Relaxed structures from a DFT study of these cases:
- a Zn vacancy near the interface of amorphous HfO2 on amorphous InGaZn4O7
- a Zn vacancy with added H near the interface of amorphous HfO2 on amorphous InGaZn4O7

They can include metastable forms and reference structures, such as a clean host or a free molecule. Learned potentials proposed many of the starting structures, and made any amorphous part.

A periodic cell (Ga11Hf40In11O157Zn43, charge -2), relaxed in r2SCAN:
262
Lattice="11 0 0 0 11 0 0 0 26.5684" pbc="T T T"
O 4.379 8.599 0.143
O 10.946 7.1 0.55
O 2.942 6.464 0.671
In 1.446 2.495 0.85
O 6.762 8.944 0.914
O 9.712 9.476 0.875
Zn 7.339 7.079 1.101
Zn 0.151 10.761 1.057
O 6.162 5.524 1.315
Zn 5.889 1.767 1.426
O 1.275 4.461 1.482
Zn 2.861 8.348 1.472
O 1.855 9.942 1.502
O 5.158 10.953 1.523
In 7.983 10.48 1.593
O 10.843 1.552 2.029
Zn 4.42 6.001 1.981
Zn 3.318 0.044 2.162
Zn 10.164 7.913 2.185
O 7.785 1.412 2.321
O 2.611 1.843 2.481
Zn 5.54 9.109 2.515
O 5.378 3.218 2.57
O 8.88 4.09 2.679
Zn 6.907 4.338 2.696
O 8.427 7.226 2.741
Ga 9.284 2.328 2.795
O 4.233 7.779 2.891
Zn 1.459 5.16 3.229
O 3.445 5.398 3.613
O 0.118 6.509 3.644
O 7.043 9.937 3.586
Zn 0.973 1.83 3.721
In 3.728 3.196 3.752
O 10.26 9.164 3.92
O 3.987 10.568 4.013
In 9.02 5.712 4.097
Zn 5.788 0.224 4.382
O 9.957 1.85 4.527
O 1.709 3.513 4.45
O 7.066 4.867 4.615
Ga 3.596 7.013 4.639
O 2.189 8.349 4.567
Zn 8.235 8.769 4.559
Ga 0.403 7.945 4.78
Zn 10.177 10.914 4.795
O 5.036 2.038 5.02
O 1.266 0.289 5.09
Ga 2.737 10.024 5.176
Zn 6.378 3.337 5.481
O 8.258 7.183 5.624
O 5.046 7.379 5.714
O 10.037 4.951 5.815
Zn 1.037 4.696 5.934
Zn 9.56 3.068 6.108
Zn 6.496 6.119 6.093
O 8.906 10.313 6.13
O 2.396 6.094 6.247
O 6.022 10.836 6.381
Ga 1.18 1.359 6.644
O 0.123 7.917 6.589
O 7.774 2.394 6.702
Zn 4.701 1.311 6.777
O 5.278 4.45 6.839
Zn 5.363 8.975 6.761
Ga 7.718 0.474 6.932
O 0.457 3.003 6.93
O 3.283 9.479 6.891
O 2.864 1.125 7.342
In 9.414 6.576 7.293
Zn 3.678 5.286 7.522
Zn 10.281 9.514 7.537
Zn 2.004 7.705 7.563
O 0.062 0.324 7.681
O 7.528 5.551 7.912
In 6.519 3.686 8.422
O 6.339 8.391 8.362
O 5.23 2 8.521
Ga 2.678 10.501 8.463
O 7.749 0.286 8.747
O 10.536 5.443 8.652
O 9.338 8.258 8.699
Zn 0.603 3.842 8.765
O 3.485 6.963 8.835
O 2.561 4.186 8.899
O 1.437 9.154 8.856
Zn 3.317 2.411 9.233
Ga 0.218 0.877 9.454
Zn 4.65 8.421 9.488
Zn 5.805 0.515 9.624
In 6.666 6.505 9.579
O 4.199 10.304 9.593
O 2.041 0.843 9.771
O 10.611 2.538 9.84
In 7.862 9.335 9.811
O 5.287 4.907 9.94
Ga 10.159 5.977 10.341
O 10.144 10.721 10.326
Zn 8.296 1.429 10.396
O 7.347 3.162 10.391
In 3.199 5.647 10.48
In 0.357 8.965 10.699
O 8.341 6.142 10.844
O 0.578 6.951 10.931
O 6.043 8.034 10.878
O 4.067 2.122 11.048
O 6.999 10.978 11.088
Zn 5.541 3.427 11.33
In 3.327 0.027 11.547
O 9.029 8.824 11.546
Zn 8.4 4.308 11.636
O 10.374 4.624 11.662
Zn 10.8 2.733 11.803
O 2.242 4.577 12.023
O 1.539 10.086 12.013
O 9.117 1.631 12.249
O 3.9 6.652 12.201
Zn 9.417 10.648 12.196
Zn 2.757 2.71 12.428
Zn 8.252 7.4 12.543
Ga 5.102 7.958 12.595
O 4.722 9.784 12.559
Zn 0.7 5.753 12.694
Zn 6.397 10.774 12.917
O 1.013 1.95 13.05
O 5.198 3.987 13.158
O 6.539 7.067 13.443
O 3.724 1.014 13.479
Zn 3.524 5.216 13.541
O 8.181 4.132 13.564
O 1.38 7.275 13.651
Zn 1.014 10.993 13.72
O 6.562 1.602 13.76
Ga 8.277 2.293 13.81
O 9.515 6.726 13.877
O 10.188 10.057 13.875
Zn 6.476 5.125 13.984
Zn 10.749 8.188 14.2
O 7.152 9.612 14.296
O 3.015 3.323 14.413
Zn 4.092 10.334 14.604
Hf 4.846 2.292 14.651
O 10.912 4.287 14.709
O 4.518 8.297 14.691
O 2.176 9.914 14.939
Hf 1.191 2.825 15.026
O 9.254 1.535 15.158
Hf 2.506 7.816 15.209
Hf 9.312 5.31 15.309
O 3.108 5.881 15.394
Hf 8.732 10.367 15.365
Hf 6.507 7.876 15.505
O 7.259 5.931 15.627
O 0.916 1.031 15.739
O 4.796 0.747 16.023
O 5.174 3.835 16.005
O 0.618 8.004 16.087
O 8.45 8.386 16.125
O 8.224 3.816 16.25
O 7.549 0.475 16.592
O 10.235 10.058 16.624
O 1.929 3.428 16.875
Hf 1.304 10.332 16.869
Hf 3.468 4.771 17.036
O 5.318 6.534 17.008
O 5.856 9.105 17.007
O 9.816 6.06 17.132
O 2.866 8.768 17.142
Hf 8.765 2.106 17.183
Hf 6.621 4.727 17.363
Hf 10.094 8.069 17.409
Hf 5.837 0.074 17.663
O 1.975 0.708 18.134
O 10.274 3.54 18.073
Hf 4.409 7.942 18.137
O 10.135 1.055 18.32
O 7.251 2.83 18.31
O 2.975 6.216 18.381
Hf 0.935 2.326 18.508
O 4.886 4.252 18.487
O 0.335 9.383 18.625
O 7.678 5.835 18.759
O 8.766 8.648 18.926
O 4.678 9.885 18.949
O 7.445 0.221 19.054
O 5.086 1.488 19.219
Hf 9.574 5.13 19.179
O 2.267 3.754 19.373
O 0.284 6.822 19.357
Hf 9.339 10.605 19.55
O 5.597 7.429 19.813
Hf 4.177 3.223 20.068
Hf 1.836 5.652 20.114
Hf 7.186 1.965 20.291
Hf 7.635 7.662 20.262
O 8.627 3.625 20.369
Hf 1.036 8.745 20.361
O 0.594 1.972 20.518
O 2.369 10.288 20.574
Hf 4.332 10.949 20.557
O 2.709 7.566 20.68
O 10.909 4.663 20.76
O 8.953 1.101 20.852
O 8.956 6.395 20.95
O 10.848 10.316 21.046
O 5.885 3.387 21.118
O 3.318 1.647 21.189
O 3.612 5.042 21.209
O 8.321 9.497 21.298
O 6.135 0.504 21.445
Hf 9.981 2.726 21.559
Hf 4.673 7.326 21.647
Hf 1.561 0.704 21.824
O 4.693 9.41 21.882
O 6.689 7.947 22.149
O 10.938 7.96 22.067
O 1.394 5.905 22.331
Hf 10.204 5.874 22.469
O 7.863 2.513 22.688
O 5.748 5.851 22.661
Hf 6.579 10.004 22.693
Hf 9.862 9.839 22.837
O 10.826 1.133 22.949
O 1.75 3.25 22.969
Hf 6.537 4.031 22.974
O 1.613 9.708 23.012
Hf 2.972 4.676 23.148
O 10.301 3.91 23.21
O 3.568 7.244 23.369
Hf 1.54 7.694 23.441
O 8.273 5.452 23.451
O 4.623 3.455 23.641
O 8.262 10.852 23.569
O 2.338 0.979 23.788
O 8.826 8.228 23.774
Hf 7.091 7.047 24.082
O 5.71 0.578 24.248
Hf 0.535 2.454 24.476
O 10.966 6.703 24.482
O 6.045 8.866 24.505
Hf 7.751 1.478 24.657
O 10.753 9.658 24.742
Hf 4.046 1.857 24.853
Zn 9.129 4.112 24.897
O 2.469 5.638 24.883
O 7.168 3.549 24.985
Hf 1.816 10.41 25
O 9.536 2.071 25.116
O 5.585 6.096 25.265
O 2.137 8.39 25.272
Hf 3.898 7.143 25.481
O 2.383 2.882 25.599
Hf 9.842 8.07 25.636
O 10.976 4.087 25.746
O 3.645 10.996 25.762
O 8.177 6.977 25.903
O 0.801 0.857 26.06
Hf 5.548 10.161 26.061
O 7.276 0.365 26.328
Zn 5.89 4.375 26.268
O 5.087 2.578 26.383
Hf 1.084 5.625 26.407

A periodic cell (Ga11Hf40In11O157Zn43, charge -2), relaxed in r2SCAN:
262
Lattice="11 0 0 0 11 0 0 0 26.5684" pbc="T T T"
O 4.355 8.592 0.126
O 10.947 7.072 0.549
O 2.936 6.433 0.649
In 1.449 2.462 0.867
O 6.735 8.914 0.918
O 9.704 9.434 0.922
Zn 7.318 7.055 1.084
Zn 0.135 10.736 1.055
O 6.159 5.497 1.318
Zn 5.865 1.746 1.431
O 1.26 4.432 1.479
Zn 2.839 8.311 1.466
O 1.837 9.909 1.499
O 5.147 10.929 1.511
In 7.957 10.45 1.576
O 10.841 1.511 2.042
Zn 4.402 5.951 1.971
Zn 3.309 0.004 2.156
Zn 10.189 7.857 2.204
O 7.757 1.37 2.312
O 2.594 1.79 2.499
Zn 5.489 9.084 2.504
O 5.352 3.201 2.562
O 8.876 4.03 2.651
Zn 6.896 4.298 2.693
O 8.426 7.152 2.737
Ga 9.268 2.265 2.787
O 4.198 7.73 2.872
Zn 1.443 5.088 3.253
O 3.43 5.327 3.583
O 7.033 9.866 3.591
O 0.096 6.445 3.671
Zn 0.947 1.74 3.768
In 3.718 3.134 3.766
O 10.215 9.064 3.993
O 3.985 10.505 4.003
In 9.049 5.597 4.097
Zn 8.166 8.512 4.333
Zn 5.796 0.117 4.453
O 9.894 1.756 4.519
O 1.689 3.433 4.463
O 7.091 4.781 4.619
Ga 3.558 6.935 4.632
O 2.153 8.285 4.556
Zn 10.091 10.817 4.827
Ga 0.384 7.856 4.854
O 5.064 1.952 4.991
O 1.216 0.202 5.133
Ga 2.71 9.961 5.147
Zn 6.387 3.257 5.478
O 8.295 7.087 5.595
O 5.049 7.329 5.643
O 10.038 4.823 5.831
Zn 1.022 4.541 5.982
Zn 9.526 2.944 6.117
Zn 6.472 6.065 6.071
O 2.364 5.986 6.152
O 9.023 10.394 6.366
O 6.053 10.79 6.476
O 0.169 7.813 6.682
Ga 1.143 1.162 6.761
Zn 4.698 1.291 6.761
O 7.752 2.334 6.802
O 5.261 4.365 6.777
Zn 5.298 8.888 6.793
O 3.295 9.437 6.84
O 0.366 2.793 6.972
Ga 7.722 0.437 7.079
O 2.885 1.083 7.338
In 9.396 6.436 7.289
Zn 3.643 5.16 7.43
Zn 2.07 7.61 7.591
Zn 10.254 9.373 7.623
O 7.475 5.521 7.874
O 0.354 10.956 7.911
In 6.495 3.674 8.409
O 6.247 8.245 8.351
O 5.189 2.036 8.493
Ga 2.823 10.428 8.471
O 3.573 6.729 8.642
O 10.434 5.244 8.673
O 9.274 8.095 8.697
Zn 0.449 3.595 8.832
O 2.401 4.121 8.872
O 7.781 0.196 8.961
O 1.975 8.91 9.115
Zn 3.258 2.404 9.18
Zn 5.856 0.521 9.497
O 4.416 10.252 9.52
In 6.625 6.37 9.598
Zn 4.473 8.265 9.609
Ga 0.413 0.461 9.724
In 7.732 9.122 9.66
O 2.235 0.723 9.806
O 10.674 2.138 9.946
O 5.238 4.832 10.021
O 7.544 3.445 10.294
Ga 10.251 6.017 10.302
In 3.119 5.586 10.389
Zn 8.187 1.621 10.512
O 10.774 10.07 10.675
O 0.838 6.723 10.812
O 8.465 6.357 10.866
O 6.151 7.923 10.877
O 3.839 2.388 11.065
In 1.532 8.621 11.195
O 6.362 1.135 11.254
Zn 5.641 3.168 11.353
O 3.571 7.524 11.404
In 3.755 0.273 11.472
O 10.466 4.589 11.615
Zn 8.473 4.509 11.663
O 8.072 9.528 11.685
Zn 10.786 2.683 11.84
Zn 9.618 10.603 12.079
O 2.46 4.785 12.231
O 9.137 1.589 12.264
O 2.142 10.24 12.259
Zn 8.014 7.667 12.448
Ga 5.007 8.096 12.477
O 5.003 9.929 12.502
Zn 2.705 2.772 12.564
Zn 0.767 5.741 12.748
Zn 6.704 10.828 12.748
O 5.26 3.999 13.158
O 0.971 2.026 13.251
O 6.306 7.093 13.431
O 1.367 7.604 13.376
O 3.892 1.151 13.489
Zn 1.073 0.05 13.634
O 8.257 4.202 13.565
Ga 8.367 2.355 13.834
Zn 3.658 5.059 13.752
O 9.321 6.899 13.758
O 10.259 10.122 13.833
O 6.709 1.624 13.984
Zn 6.508 5.157 14.015
Zn 10.661 8.221 14.158
O 7.23 9.653 14.336
Zn 4.074 10.442 14.463
O 3.024 3.305 14.564
O 0.033 4.606 14.613
O 4.419 8.474 14.596
Hf 4.974 2.327 14.723
Hf 2.439 7.995 15.139
O 2.098 10.195 15.081
O 9.383 1.623 15.174
Hf 1.154 3.041 15.165
Hf 9.307 5.479 15.266
O 3.091 6.069 15.295
Hf 6.543 8.012 15.442
Hf 8.823 10.425 15.378
O 7.283 6.056 15.614
O 5.242 4.019 15.935
O 0.555 7.788 15.923
O 4.828 0.862 16.109
O 8.308 3.924 16.218
O 8.508 8.465 16.158
O 0.812 1.499 16.342
O 10.413 10.064 16.541
O 7.668 0.496 16.646
O 1.936 3.777 16.931
Hf 3.554 5.007 17.019
O 5.261 6.587 16.973
O 5.855 9.16 16.965
Hf 1.393 10.53 17.025
O 9.781 6.11 17.142
O 2.837 8.821 17.075
Hf 8.862 2.188 17.174
Hf 6.667 4.772 17.346
Hf 10.192 8.106 17.405
Hf 5.888 0.133 17.671
O 10.277 3.582 18.092
Hf 4.41 8.028 18.104
O 2.169 0.79 18.344
O 7.283 2.873 18.254
O 10.122 1.044 18.359
Hf 0.996 2.396 18.416
O 4.896 4.296 18.443
O 3.002 6.338 18.428
O 0.494 9.376 18.576
O 7.657 5.902 18.755
O 8.844 8.684 18.934
O 4.663 9.959 18.907
O 7.401 0.241 19.111
O 5.12 1.553 19.226
Hf 9.566 5.196 19.176
O 0.263 6.844 19.317
O 2.248 3.798 19.423
Hf 9.287 10.661 19.592
O 5.577 7.499 19.787
Hf 4.168 3.268 20.035
Hf 1.8 5.679 20.144
Hf 7.633 7.711 20.241
Hf 7.162 2.022 20.301
O 8.613 3.666 20.358
Hf 1.031 8.79 20.391
Hf 4.321 0.002 20.544
O 0.574 2.013 20.481
O 2.37 10.312 20.638
O 10.886 4.717 20.756
O 2.646 7.591 20.781
O 8.917 1.151 20.881
O 8.928 6.429 20.945
O 10.82 10.341 21.032
O 5.864 3.447 21.108
O 3.324 1.7 21.179
O 3.608 5.087 21.211
O 8.296 9.528 21.3
O 6.108 0.551 21.459
Hf 9.988 2.765 21.529
Hf 4.667 7.336 21.637
Hf 1.546 0.784 21.801
O 4.695 9.433 21.844
O 10.919 7.949 22.049
O 6.682 7.959 22.132
O 1.373 5.88 22.336
Hf 10.163 5.902 22.484
O 7.81 2.53 22.689
O 5.736 5.876 22.666
Hf 6.569 10.023 22.671
O 10.811 1.157 22.937
O 1.723 3.212 22.94
Hf 9.88 9.845 22.859
Hf 6.508 4.048 22.987
O 1.49 9.71 23.018
Hf 2.94 4.649 23.131
O 10.281 3.925 23.199
O 3.58 7.279 23.372
Hf 1.55 7.685 23.409
O 8.252 5.459 23.451
O 4.599 3.457 23.643
O 8.259 10.857 23.56
O 2.336 0.958 23.777
O 8.839 8.216 23.762
Hf 7.078 7.066 24.074
O 5.689 0.582 24.249
Hf 0.501 2.456 24.48
O 10.967 6.715 24.467
O 6.047 8.879 24.489
Hf 7.728 1.475 24.646
O 10.698 9.698 24.797
Hf 4.024 1.849 24.851
Zn 9.103 4.115 24.891
O 2.457 5.632 24.853
O 7.152 3.551 24.994
Hf 1.784 10.406 24.993
O 9.513 2.071 25.111
O 5.584 6.1 25.268
O 2.114 8.388 25.25
Hf 3.886 7.132 25.47
O 2.353 2.885 25.593
Hf 9.844 8.058 25.639
O 10.945 4.095 25.729
O 3.62 10.993 25.763
O 8.171 6.984 25.896
O 0.785 0.857 26.065
Hf 5.525 10.157 26.05
O 7.265 0.34 26.31
Zn 5.874 4.363 26.271
O 5.065 2.566 26.385
Hf 1.084 5.598 26.402

A periodic cell (Ga11Hf40In11O157Zn43), relaxed in r2SCAN:
262
Lattice="11 0 0 0 11 0 0 0 26.5684" pbc="T T T"
O 4.385 8.596 0.141
O 10.941 7.1 0.544
O 2.945 6.464 0.677
In 1.448 2.497 0.862
O 9.713 9.476 0.878
O 6.747 8.94 0.952
Zn 7.339 7.083 1.117
Zn 0.153 10.763 1.066
O 6.166 5.525 1.318
Zn 5.904 1.774 1.446
O 1.273 4.462 1.49
Zn 2.878 8.35 1.494
O 1.875 9.95 1.465
O 5.174 10.962 1.517
In 7.988 10.475 1.611
O 10.848 1.552 2.032
Zn 4.423 6.008 2.001
Zn 3.328 0.052 2.156
Zn 10.166 7.913 2.19
O 7.79 1.421 2.303
O 2.625 1.848 2.485
O 5.384 3.232 2.573
Zn 5.537 9.117 2.569
O 8.88 4.098 2.691
Zn 6.914 4.351 2.715
O 8.429 7.224 2.742
Ga 9.288 2.334 2.797
O 4.236 7.777 2.909
Zn 1.463 5.165 3.237
O 3.453 5.398 3.628
O 0.126 6.525 3.634
O 7.052 9.952 3.603
Zn 0.979 1.839 3.725
In 3.731 3.205 3.768
O 10.265 9.174 3.923
O 4.01 10.558 3.998
In 9.038 5.723 4.107
Zn 5.796 0.241 4.405
O 9.963 1.857 4.528
O 1.713 3.521 4.455
O 7.074 4.877 4.625
O 2.205 8.346 4.59
Zn 8.244 8.799 4.6
Ga 3.603 6.991 4.692
Ga 0.414 7.957 4.776
Zn 10.192 10.924 4.795
O 5.042 2.051 5.03
O 1.289 0.294 5.087
Ga 2.759 10.026 5.171
Zn 6.383 3.35 5.504
O 8.269 7.192 5.631
O 5.078 7.401 5.722
O 10.068 4.969 5.82
Zn 1.08 4.713 5.952
Zn 9.578 3.087 6.103
Zn 6.508 6.125 6.114
O 8.911 10.315 6.127
O 2.456 6.094 6.287
O 6.03 10.857 6.399
Ga 1.196 1.369 6.635
O 0.139 7.917 6.588
O 7.789 2.41 6.706
Zn 4.711 1.338 6.799
O 5.28 4.478 6.848
Zn 5.386 8.991 6.776
Ga 7.734 0.492 6.929
O 0.476 3.014 6.926
O 3.305 9.5 6.895
In 9.435 6.578 7.305
O 2.871 1.153 7.357
Zn 2.026 7.737 7.541
Zn 10.309 9.524 7.518
O 0.06 0.342 7.664
Zn 3.719 5.31 7.676
O 7.552 5.581 7.897
In 6.545 3.703 8.431
O 6.352 8.406 8.394
Ga 2.7 10.528 8.459
O 5.218 2.024 8.553
O 7.754 0.298 8.745
O 10.523 5.427 8.674
O 9.392 8.277 8.714
Zn 0.572 3.819 8.754
O 1.442 9.193 8.844
O 3.436 7.005 8.892
O 2.502 4.249 9.003
Zn 3.314 2.478 9.26
Ga 0.219 0.87 9.439
Zn 4.658 8.421 9.513
Zn 5.836 0.516 9.611
In 6.679 6.512 9.588
O 4.21 10.317 9.609
O 2.041 0.865 9.781
O 10.571 2.518 9.834
O 5.34 4.914 9.847
In 7.907 9.345 9.802
O 10.136 10.721 10.316
Zn 8.317 1.442 10.386
O 7.351 3.152 10.41
Ga 10.209 5.952 10.377
In 2.728 5.883 10.562
In 0.338 8.946 10.658
O 8.38 6.152 10.849
O 0.724 6.91 10.823
O 6.046 8.041 10.91
O 4.043 2.164 11.079
O 7.034 10.948 11.084
Zn 5.48 3.548 11.281
In 3.304 0.034 11.513
O 9.114 8.785 11.547
Zn 8.383 4.303 11.626
O 10.365 4.604 11.687
Zn 10.781 2.7 11.783
O 1.524 10.066 12.012
O 2.171 4.577 12.144
O 3.855 6.669 12.186
Zn 9.436 10.636 12.189
O 9.119 1.607 12.265
Zn 2.755 2.719 12.436
Zn 8.252 7.384 12.53
Ga 5.092 7.95 12.598
O 4.712 9.807 12.582
Zn 6.426 10.769 12.901
O 1.01 1.946 13.033
Zn 0.538 5.547 13.013
O 5.18 3.995 13.161
O 6.538 7.055 13.438
O 3.676 1.009 13.467
Zn 3.535 5.219 13.526
O 8.186 4.122 13.569
O 1.344 7.199 13.65
Zn 1.028 10.987 13.714
O 6.563 1.588 13.772
Ga 8.279 2.282 13.813
O 9.526 6.694 13.868
O 10.191 10.055 13.881
Zn 6.484 5.117 13.97
Zn 10.741 8.187 14.17
O 7.159 9.598 14.287
O 3.011 3.277 14.419
Zn 4.091 10.312 14.557
Hf 4.86 2.291 14.661
O 10.947 4.332 14.654
O 4.514 8.273 14.666
O 2.188 9.858 14.895
Hf 1.181 2.804 15.018
O 9.28 1.55 15.172
Hf 2.499 7.773 15.186
Hf 9.286 5.298 15.325
O 3.106 5.842 15.393
Hf 8.732 10.359 15.364
Hf 6.515 7.871 15.497
O 0.962 0.964 15.65
O 7.263 5.926 15.626
O 4.78 0.703 15.979
O 5.162 3.803 16.017
O 0.612 8.013 16.067
O 8.463 8.378 16.116
O 8.216 3.805 16.253
O 7.532 0.479 16.565
O 10.236 10.058 16.634
Hf 1.315 10.281 16.846
O 1.894 3.402 16.857
O 5.316 6.523 17
O 5.854 9.095 16.994
Hf 3.444 4.746 17.062
O 9.82 6.045 17.126
O 2.868 8.748 17.107
Hf 8.745 2.093 17.19
Hf 6.609 4.727 17.37
Hf 10.1 8.049 17.418
Hf 5.824 0.063 17.647
O 1.944 0.71 18.073
O 10.266 3.528 18.069
Hf 4.408 7.927 18.13
O 10.128 1.046 18.318
O 7.236 2.835 18.31
O 2.964 6.219 18.372
Hf 0.913 2.326 18.527
O 4.878 4.254 18.49
O 0.36 9.358 18.608
O 7.679 5.835 18.758
O 8.771 8.636 18.922
O 4.663 9.881 18.931
O 7.441 0.223 19.026
O 5.074 1.483 19.203
Hf 9.57 5.122 19.192
O 2.27 3.762 19.339
O 0.265 6.806 19.346
Hf 9.322 10.59 19.556
O 5.593 7.425 19.805
Hf 4.168 3.221 20.074
Hf 1.824 5.649 20.119
Hf 7.176 1.964 20.275
Hf 7.631 7.651 20.261
O 8.622 3.619 20.365
Hf 1.038 8.747 20.36
O 0.591 1.968 20.522
Hf 4.33 10.946 20.546
O 2.362 10.297 20.557
O 2.703 7.562 20.677
O 8.941 1.103 20.841
O 10.909 4.653 20.763
O 8.945 6.38 20.967
O 10.841 10.315 21.039
O 5.882 3.376 21.117
O 3.314 1.645 21.182
O 3.604 5.03 21.206
O 8.315 9.496 21.285
O 6.135 0.502 21.431
Hf 9.97 2.723 21.57
Hf 4.672 7.327 21.644
Hf 1.561 0.7 21.835
O 4.689 9.409 21.874
O 6.686 7.948 22.144
O 10.942 7.958 22.059
O 1.39 5.902 22.329
Hf 10.206 5.882 22.484
O 5.768 5.847 22.643
O 7.881 2.519 22.697
Hf 6.582 10.002 22.681
Hf 9.871 9.826 22.839
O 10.826 1.136 22.955
O 1.75 3.248 22.978
Hf 6.527 4.024 22.967
O 1.606 9.715 23.007
O 10.308 3.912 23.212
Hf 2.97 4.684 23.154
O 3.57 7.217 23.364
Hf 1.545 7.695 23.439
O 8.278 5.434 23.49
O 4.621 3.46 23.642
O 8.268 10.847 23.559
O 2.353 0.977 23.789
O 8.836 8.212 23.76
Hf 7.089 7.055 24.087
O 5.721 0.593 24.245
Hf 0.546 2.454 24.486
O 10.968 6.708 24.474
O 6.055 8.873 24.498
Hf 7.742 1.449 24.664
O 10.757 9.656 24.741
Hf 4.049 1.857 24.852
Zn 9.124 4.091 24.883
O 2.464 5.634 24.89
O 7.16 3.528 24.991
Hf 1.822 10.411 25.009
O 9.528 2.095 25.122
O 5.588 6.089 25.257
O 2.152 8.393 25.261
Hf 3.893 7.134 25.49
O 2.4 2.876 25.612
Hf 9.844 8.074 25.641
O 10.984 4.084 25.742
O 3.657 0.003 25.763
O 8.157 7.012 25.91
O 0.796 0.863 26.052
Hf 5.551 10.155 26.069
O 7.298 0.329 26.319
Zn 5.901 4.387 26.274
O 5.126 2.584 26.388
Hf 1.085 5.623 26.421
